Crystal record: Ba2TlVO6 (R-3)

This crystal was derived from Ba2TlNbO6 (R-3; itself a constructed crystal) by replacing Nb by V.

Method
Our DFT code relaxed the cell in PBEsol, with our DFT code's soft PAW datasets, plane waves to 420 eV, Gaussian smearing of 0.02 eV. That geometry also served for the hybrid DD-r2SCANH (VASP). A copy was also relaxed with the machine-learned potential PET-OMAD-S.

Computing times, on virtual CPUs of a shared AMD EPYC server
Method | k-points | One run
PBEsol (our DFT code) | 5×5×5 | 23 s on 1 CPU
r2SCAN (our DFT code) | 5×5×5 | 18 s on 1 CPU
mTASK (VASP) | 5×5×5 | not given
DD-r2SCANH (VASP) | 3×3×3 | not given
HSE06 (our DFT code) | 3×3×3 | 38 s on 1 CPU
PET-OMAD-S | n/a | under 1 s on 1 CPU
One run is the wall time to compute the 10-atom cell from scratch, at fixed geometry with those k-points, plus any analysis of its bands, orbitals and charges, which differs between methods. One run of DD-r2SCANH (VASP) leaves out the run for its permittivity. Semilocal runs correct the energies, forces and stresses of HSE06 (our DFT code) for a coarse k-mesh, and a single run's time leaves them out.

A machine-learned potential finds that this structure, once disturbed, distorts and gains at least 36 meV per atom. The DD-r2SCANH k-mesh misses a band edge, which was reached by a step of 0.64 eV along the PBEsol bands. Spin-orbit coupling is left out of the properties listed below, though the crystal holds Tl. A static permittivity above about 25 can be sensitive to the pseudopotential for Ba. Programs then differ by 10 to 40%, and two that agree can share an error. DD-r2SCANH is a dielectric-dependent global hybrid on r2SCAN, whose share of exact exchange is 1/ε∞. By the cell's electronic permittivity in r2SCAN, 1/ε∞ is 15.7%.

Structure
The crystal is trigonal (R-3). Its primitive cell in extended XYZ format, in Å:
10
Lattice="4.7151 1.6757 2.9023 4.7151 -3.3513 0 4.7151 1.6757 -2.9023" pbc="T T T"
O 8.155 -0.632 -1.4
O 5.99 0.632 1.4
O 8.155 1.528 0.153
O 5.99 -1.528 -0.153
O 8.155 -0.897 1.247
O 5.99 0.897 -1.247
V 7.073 0 0
Ba 3.539 0 0
Ba 10.606 0 0
Tl 0 0 0

Properties
Property | Method and value
Band gap (eV) | PBEsol gives 1.47, DD-r2SCANH gives 2.98
Formation energy (eV/atom) | PBEsol gives −2.257
Volume per atom (Å³) | PBEsol gives 13.76, PET-OMAD-S gives 13.81
Mean static permittivity | PBEsol gives 92.7

In PBEsol the gap is indirect; the valence edge is mainly O p; the conduction edge is mainly V d and Tl s. In VASP, PBEsol gives a mean static permittivity of 82.3.

Stability
At 0 K, PBEsol finds it unstable against strain. r2SCAN in our DFT code and the hybrid HSE06 in our DFT code relax the crystal into a higher symmetry, or very nearly so.